Relaxed crystal structures

Na2GeO3 (Cmc21), relaxed in HSE06:
{"group": "Cmc2_1", "cell": {"a": 10.86, "b": 6.234, "c": 4.933}, "sites": [["Na", "8b", 0.1678, 0.1606, 0], ["Ge", "4a", 0, 0.3364, 0.466], ["O", "4a", 0, 0.3971, 0.1056], ["O", "8b", 0.1361, 0.2044, 0.5266]]}

ZnO (F-43m), relaxed in HSE06:
{"group": "F-43m", "cell": {"a": 4.57}, "sites": [["Zn", "4a", 0, 0, 0], ["O", "4c", 0.25, 0.25, 0.25]]}
